Relaxed structures: Rb2KAt3

In Rb2KAt3, every Rb atom was replaced by Na or Cs. Each began in the structure of Rb2KAt3, and the atoms and the lattice relaxed within its symmetry.

Rb2KAt3 (P-3m1), relaxed in r2SCAN+SOC (our DFT code):
{"group": "P-3m1", "cell": {"a": 5.295, "c": 12.995}, "sites": [["At", "1b", 0, 0, 0.5], ["At", "2d", "1/3", "2/3", 0.8433], ["K", "1a", 0, 0, 0], ["Rb", "2d", "1/3", "2/3", 0.3285]]}

Rb2KAt3 (P-3m1), relaxed in TM (VASP):
{"group": "P-3m1", "cell": {"a": 5.202, "c": 12.775}, "sites": [["At", "1b", 0, 0, 0.5], ["At", "2d", "1/3", "2/3", 0.8441], ["K", "1a", 0, 0, 0], ["Rb", "2d", "1/3", "2/3", 0.3281]]}

Rb2KAt3 (P-3m1), relaxed in LDA (CP2K):
{"group": "P-3m1", "cell": {"a": 5.088, "c": 12.494}, "sites": [["At", "1b", 0, 0, 0.5], ["At", "2d", "1/3", "2/3", 0.844], ["K", "1a", 0, 0, 0], ["Rb", "2d", "1/3", "2/3", 0.3283]]}

Na2KAt3 (P-3m1), relaxed in PBEsol (VASP):
{"group": "P-3m1", "cell": {"a": 4.778, "c": 11.833}, "sites": [["At", "1b", 0, 0, 0.5], ["At", "2d", "1/3", "2/3", 0.8112], ["K", "1a", 0, 0, 0], ["Na", "2d", "1/3", "2/3", 0.3434]]}

Na2KAt3 (P-3m1), relaxed in r2SCAN+SOC (our DFT code):
{"group": "P-3m1", "cell": {"a": 4.85, "c": 12.008}, "sites": [["At", "1b", 0, 0, 0.5], ["At", "2d", "1/3", "2/3", 0.8117], ["K", "1a", 0, 0, 0], ["Na", "2d", "1/3", "2/3", 0.3431]]}

Na2KAt3 (P-3m1), relaxed in TM (VASP):
{"group": "P-3m1", "cell": {"a": 4.76, "c": 11.803}, "sites": [["At", "1b", 0, 0, 0.5], ["At", "2d", "1/3", "2/3", 0.8121], ["K", "1a", 0, 0, 0], ["Na", "2d", "1/3", "2/3", 0.34]]}

Na2KAt3 (P-3m1), relaxed in LDA (CP2K):
{"group": "P-3m1", "cell": {"a": 4.689, "c": 11.619}, "sites": [["At", "1b", 0, 0, 0.5], ["At", "2d", "1/3", "2/3", 0.8128], ["K", "1a", 0, 0, 0], ["Na", "2d", "1/3", "2/3", 0.3438]]}

Cs2KAt3 (P-3m1), relaxed in PBEsol (VASP):
{"group": "P-3m1", "cell": {"a": 5.366, "c": 13.194}, "sites": [["At", "1b", 0, 0, 0.5], ["At", "2d", "1/3", "2/3", 0.8543], ["Cs", "2d", "1/3", "2/3", 0.3232], ["K", "1a", 0, 0, 0]]}

Cs2KAt3 (P-3m1), relaxed in r2SCAN+SOC (our DFT code):
{"group": "P-3m1", "cell": {"a": 5.456, "c": 13.488}, "sites": [["At", "1b", 0, 0, 0.5], ["At", "2d", "1/3", "2/3", 0.855], ["Cs", "2d", "1/3", "2/3", 0.3228], ["K", "1a", 0, 0, 0]]}

Cs2KAt3 (P-3m1), relaxed in TM (VASP):
{"group": "P-3m1", "cell": {"a": 5.354, "c": 13.302}, "sites": [["At", "1b", 0, 0, 0.5], ["At", "2d", "1/3", "2/3", 0.8566], ["Cs", "2d", "1/3", "2/3", 0.3219], ["K", "1a", 0, 0, 0]]}

Cs2KAt3 (P-3m1), relaxed in LDA (CP2K):
{"group": "P-3m1", "cell": {"a": 5.245, "c": 12.903}, "sites": [["At", "1b", 0, 0, 0.5], ["At", "2d", "1/3", "2/3", 0.8559], ["Cs", "2d", "1/3", "2/3", 0.3224], ["K", "1a", 0, 0, 0]]}

Cs2KAt3 (P-3m1), held on the lattice of Rb2KAt3, relaxed in r2SCAN (our DFT code):
{"group": "P-3m1", "cell": {"a": 5.284, "c": 12.969}, "sites": [["At", "1b", 0, 0, 0.5], ["At", "2d", "1/3", "2/3", 0.8569], ["Cs", "2d", "1/3", "2/3", 0.3218], ["K", "1a", 0, 0, 0]]}

Cs2KAt3 (P-3m1), held on the lattice of Rb2KAt3, relaxed in PBEsol (VASP):
{"group": "P-3m1", "cell": {"a": 5.213, "c": 12.779}, "sites": [["At", "1b", 0, 0, 0.5], ["At", "2d", "1/3", "2/3", 0.8562], ["Cs", "2d", "1/3", "2/3", 0.3222], ["K", "1a", 0, 0, 0]]}

Cs2KAt3 (P-3m1), held on the lattice of Rb2KAt3, relaxed in r2SCAN+SOC (our DFT code):
{"group": "P-3m1", "cell": {"a": 5.295, "c": 12.994}, "sites": [["At", "1b", 0, 0, 0.5], ["At", "2d", "1/3", "2/3", 0.8567], ["Cs", "2d", "1/3", "2/3", 0.3219], ["K", "1a", 0, 0, 0]]}

Cs2KAt3 (P-3m1), held on the lattice of Rb2KAt3, relaxed in TM (VASP):
{"group": "P-3m1", "cell": {"a": 5.202, "c": 12.775}, "sites": [["At", "1b", 0, 0, 0.5], ["At", "2d", "1/3", "2/3", 0.8582], ["Cs", "2d", "1/3", "2/3", 0.321], ["K", "1a", 0, 0, 0]]}

Cs2KAt3 (P-3m1), held on the lattice of Rb2KAt3, relaxed in LDA (CP2K):
{"group": "P-3m1", "cell": {"a": 5.088, "c": 12.491}, "sites": [["At", "1b", 0, 0, 0.5], ["At", "2d", "1/3", "2/3", 0.8582], ["Cs", "2d", "1/3", "2/3", 0.3213], ["K", "1a", 0, 0, 0]]}
